Relaxed structures from a DFT study of amorphous Ru72B28

They can include metastable forms and reference structures, such as a clean host or a free molecule. Learned potentials proposed many of the starting structures, and made any amorphous part.

A host's cell (B30Ru78), relaxed in r2SCAN with forces of up to 0.28 eV/Å left:
108
Lattice="10.7956 0.0767 -0.0826 0.0782 11.1002 -0.0286 -0.0832 -0.0262 10.6077" pbc="T T T"
B 10.581 8.178 -0.046
B 4.178 9.065 0.04
Ru 1.61 10.83 0.01
Ru 1.977 8.151 0.073
B 7.21 8.175 0.101
Ru 4.278 0.118 0.255
Ru 1.583 3.932 0.282
Ru 6.79 0.193 0.796
Ru 3.597 5.638 0.927
Ru 0.159 6.165 0.913
B 1.279 1.826 0.958
B 8.974 5.638 1.012
B 4.162 7.596 1.014
Ru 6.207 6.47 1.224
Ru 9.921 0.833 1.323
Ru 9.983 3.727 1.337
Ru 3.517 2.325 1.523
B 5.676 1.868 1.582
Ru 7.859 2.462 1.758
Ru 8.586 7.75 1.772
Ru 5.837 8.977 1.756
Ru 5.632 4.014 1.852
Ru 0.242 9.263 1.939
Ru 3.216 9.489 2.032
B 9.037 10.015 1.996
B 1.816 5.119 2.111
Ru 1.845 7.213 2.476
Ru 1.656 0.418 2.589
Ru 1.303 3.142 2.73
Ru 8.014 4.891 2.686
B 7.542 9.397 2.872
Ru 5.093 0.405 3.038
B 10.575 7.506 3.064
Ru 7.983 0.351 3.23
Ru 4.371 7.155 3.16
B 4.81 2.681 3.328
Ru 3.526 4.549 3.397
Ru 10.768 5.392 3.41
B 5.803 5.394 3.507
B 4.582 9.303 3.61
Ru 9.565 2.717 3.793
Ru 6.985 7.162 3.766
Ru 10.429 0.094 3.896
B 3.39 10.705 3.956
Ru 6.735 2.55 4.078
Ru 9.208 8.978 4.112
Ru 3.104 1.977 4.203
B 0.829 1.808 4.287
Ru 1.272 8.904 4.306
B 8.885 5.93 4.477
Ru 6.423 9.621 4.676
Ru 2.352 6.457 4.853
B 6.551 0.659 5.003
Ru 1.683 3.932 5.287
Ru 7.212 4.833 5.325
Ru 10.636 7.187 5.371
Ru 1.842 0.046 5.455
Ru 4.896 6.059 5.493
Ru 3.766 8.917 5.526
B 8.422 3.043 5.612
Ru 4.628 0.403 5.726
Ru 8.628 0.857 5.735
Ru 4.678 3.448 5.662
Ru 9.928 4.57 5.869
Ru 8.132 7.297 6.034
B 8.387 9.595 6.022
Ru 0.203 1.913 6.225
Ru 10.569 9.779 6.27
B 1.052 5.595 6.568
Ru 6.589 2.212 6.822
Ru 2.752 2.191 6.904
B 6.539 6.205 6.917
B 3.873 7.2 6.936
B 2.054 9.682 6.871
Ru 5.81 8.185 7.095
Ru 3.114 5.185 7.187
Ru 1.838 7.66 7.225
B 4.655 10.007 7.173
Ru 6.877 10.66 7.17
Ru 9.145 2.773 7.701
B 4.54 2.753 7.83
Ru 0.895 3.763 7.856
Ru 5.694 4.48 7.932
Ru 8.21 5.268 7.889
Ru 10.395 6.638 7.888
Ru 1.215 0.335 8.028
Ru 8.536 8.788 7.993
Ru 9.33 0.079 8.202
Ru 4.641 0.683 8.32
B 7.285 3.276 8.652
Ru 3.148 9.7 8.807
Ru 0.291 9.151 8.871
Ru 3.877 7.201 9.127
Ru 6.384 6.719 9.206
B 6.596 0.503 9.255
Ru 3.533 4.155 9.384
Ru 1.641 5.997 9.366
Ru 10.047 4.583 9.509
Ru 5.959 9.434 9.493
Ru 2.71 1.785 9.615
Ru 0.018 1.939 9.704
Ru 8.142 1.797 9.902
Ru 8.825 6.894 9.861
B 10.314 11.088 10.005
Ru 5.526 2.414 10.092
B 5.323 4.999 10.241
Ru 7.474 4.51 10.441
Ru 8.913 9.605 10.464

A host's cell (B30Ru78), relaxed in r2SCAN with forces of up to 0.26 eV/Å left:
108
Lattice="11.254 -0.0861 0.1111 -0.0839 10.5413 -0.0226 0.1088 -0.0216 10.7288" pbc="T T T"
B 4.928 4.227 0.061
B 5.751 7.243 0.069
Ru 7.873 7.296 0.082
Ru 6.998 3.346 0.2
Ru 10.737 6.725 0.177
Ru 2.917 3.504 0.289
Ru 6.057 9.423 0.272
Ru 4.904 1.309 0.463
Ru 2.147 0.882 0.886
B 2.595 7.688 0.898
B 8.088 5.202 1.041
Ru 0.836 9.012 1.139
B 10.449 2.334 1.152
B 8.671 2.563 1.401
Ru 1.653 5.733 1.35
B 7.928 10.069 1.365
Ru 6.098 5.824 1.6
Ru 4.49 7.81 1.746
Ru 9.455 8.63 1.751
Ru 10.096 4.778 1.89
Ru 7.083 1.269 2.019
Ru 0.911 3.13 2.123
Ru 5 3.494 2.067
Ru 10.986 0.5 2.169
B 2.881 4.149 2.338
B 10.795 6.78 2.26
Ru 4.078 10.204 2.418
Ru 8.405 6.55 2.707
Ru 6.871 8.661 2.708
B 5.142 1.489 2.799
Ru 7.632 3.964 2.848
Ru 3.051 2 3.078
Ru 2.226 7.788 3.078
Ru 1.66 10.294 3.238
Ru 9.722 2.523 3.297
Ru 3.89 5.735 3.278
Ru 8.812 10.404 3.511
Ru 11.085 8.41 3.689
B 5.683 4.586 3.826
Ru 0.495 5.906 3.795
B 0.07 3.788 3.994
Ru 6.03 0.09 4.304
Ru 6.371 6.56 4.275
Ru 4.352 8.285 4.33
Ru 0.688 1.753 4.504
Ru 2.277 3.959 4.502
Ru 5.128 2.671 4.614
Ru 9.466 4.948 4.598
Ru 7.658 1.964 4.685
Ru 8.731 7.977 4.903
B 6.671 8.69 4.907
Ru 3.561 0.374 4.962
B 9.74 1.162 5.085
Ru 2.393 6.516 5.404
Ru 1.744 8.965 5.439
B 7.948 6.147 5.618
Ru 7.085 4.201 5.719
Ru 10.578 9.889 5.668
Ru 4.502 5.003 5.81
Ru 7.848 10.268 6.007
Ru 0.288 4.513 6.145
Ru 10.998 7.055 6.223
B 10.932 1.329 6.522
Ru 9.447 2.81 6.501
B 4.133 7.603 6.496
Ru 3.471 2.572 6.612
B 2.477 4.645 6.593
Ru 5.403 9.278 6.556
Ru 1.66 0.634 6.721
Ru 5.939 1.446 6.721
B 5.514 3.522 7.004
Ru 6.233 6.708 7.038
B 8.326 7.382 6.952
B 3.97 0.48 7.142
B 9.369 8.906 7.077
Ru 9.106 5.296 7.239
B 1.475 7.517 7.318
B 7.481 0.785 7.92
B 4.986 5.028 7.949
Ru 3.207 6.33 7.92
Ru 3.016 9.117 7.871
Ru 0.383 9.228 7.913
Ru 9.577 0.454 8.093
Ru 0.286 2.295 8.263
Ru 7.553 3.12 8.301
Ru 0.405 5.841 8.387
Ru 7.437 8.972 8.351
Ru 2.291 3.828 8.508
B 10.306 3.864 8.45
B 7.783 6.63 8.585
Ru 9.678 7.516 8.732
Ru 5.256 0.031 8.893
Ru 4.898 2.972 8.937
Ru 2.858 1.197 8.952
Ru 5.093 7.975 8.976
Ru 6.354 5.366 9.471
Ru 1.778 7.648 9.753
Ru 9.137 4.995 9.901
B 1.981 5.48 9.881
Ru 7.389 0.972 10.013
Ru 9.523 2.353 10.018
Ru 0.114 0.417 10.082
B 11.096 8.726 10.104
B 1.429 2.229 10.224
Ru 9 9.642 10.276
Ru 0.361 4.034 10.399
Ru 3.976 6.078 10.547
Ru 3.576 9.533 10.646

A host's cell (B30Ru78), relaxed in r2SCAN with forces of up to 0.25 eV/Å left:
108
Lattice="10.8599 0.0124 0.0647 0.0137 10.7329 0.0556 0.0645 0.054 10.8725" pbc="T T T"
Ru 2.91 6.65 0.105
B 3.44 0.646 0.159
Ru 10.752 10.276 0.243
B 1.909 10.385 0.212
Ru 6.512 2.715 0.388
Ru 4.943 4.956 0.453
Ru 10.35 2.503 0.564
Ru 0.299 7.75 0.687
Ru 3.713 2.63 0.79
B 1.518 3.183 0.784
Ru 0.311 4.947 0.968
Ru 8.508 4.296 1.071
Ru 6.924 6.547 1.289
B 8.425 2.176 1.583
B 3.523 8.101 1.675
Ru 5.745 8.879 1.698
B 3.233 5.147 1.813
Ru 9.029 8.958 1.841
Ru 1.512 1.339 1.939
B 6.414 4.487 1.859
Ru 6.924 0.559 2.007
Ru 4.138 0.313 2.211
Ru 1.95 9.37 2.195
Ru 9.715 0.671 2.348
B 5.373 2.038 2.338
Ru 9.377 6.402 2.483
Ru 1.859 6.679 2.53
Ru 4.595 6.642 2.677
Ru 1.929 3.872 2.825
B 0.166 8.252 2.77
Ru 4.589 3.904 3.028
B 7.536 5.368 2.999
Ru 9.978 3.426 3.144
B 0.267 5.291 3.122
B 3.215 2.104 3.175
B 3.935 8.852 3.282
Ru 7.182 3.092 3.448
B 0.291 1.481 3.71
Ru 7.128 7.532 3.731
B 7.06 1.022 4.049
B 9.196 8.074 3.979
Ru 5.727 9.926 4.104
Ru 8.304 9.984 4.139
Ru 2.291 0.339 4.265
Ru 10.886 9.783 4.281
Ru 4.986 1.669 4.623
Ru 5.949 5.344 4.62
Ru 10.878 7.018 4.601
Ru 2.329 8.307 4.644
Ru 3.204 5.53 4.749
Ru 8.623 5.24 4.824
Ru 9.205 1.549 4.923
Ru 0.626 4.459 5.088
Ru 4.827 7.689 5.065
Ru 2.687 2.907 5.164
B 6.194 3.268 5.392
B 7.993 3.22 5.466
B 1.669 6.519 5.841
Ru 0.575 1.539 6.005
Ru 7.066 0.68 6.076
Ru 8.717 7.367 6.23
Ru 4.175 10.114 6.169
B 2.863 0.991 6.292
Ru 6.767 8.921 6.324
B 10.299 5.75 6.378
B 4.598 5.969 6.439
Ru 1.499 9.838 6.478
Ru 4.624 3.843 6.627
Ru 9.624 9.788 6.59
B 0.986 3.363 6.848
Ru 9.528 3.699 6.804
Ru 6.797 5.691 7.028
Ru 3.149 7.79 7.149
B 5.453 7.393 7.23
Ru 0.273 7.501 7.23
Ru 2.105 5.163 7.423
Ru 6.998 3.08 7.466
Ru 9.077 1.334 7.654
Ru 5.204 1.148 7.848
Ru 2.729 2.485 7.842
Ru 9.242 5.814 8.252
Ru 0.264 0.072 8.438
Ru 5.151 9.239 8.389
Ru 7.516 10.206 8.532
Ru 2.932 10.616 8.476
Ru 4.468 5.765 8.644
Ru 7.459 7.622 8.607
Ru 0.356 3.552 8.824
B 2.495 6.699 8.85
B 6.946 1.684 9.161
Ru 9.705 8.835 9.162
Ru 4.998 3.346 9.262
B 3.623 8.005 9.286
Ru 8.672 3.278 9.382
Ru 1.478 8.652 9.406
Ru 0.639 6.106 9.527
B 3.881 1.589 9.553
B 10.258 1.615 9.593
Ru 7.005 5.242 9.695
Ru 2.539 4.279 9.986
Ru 1.713 1.624 10.091
B 9.827 4.816 10.212
Ru 5.754 0.289 10.423
Ru 5.524 7.44 10.356
Ru 8.413 0.849 10.587
Ru 9.075 6.827 10.693
Ru 7.567 9.019 10.745
Ru 3.726 9.375 10.88
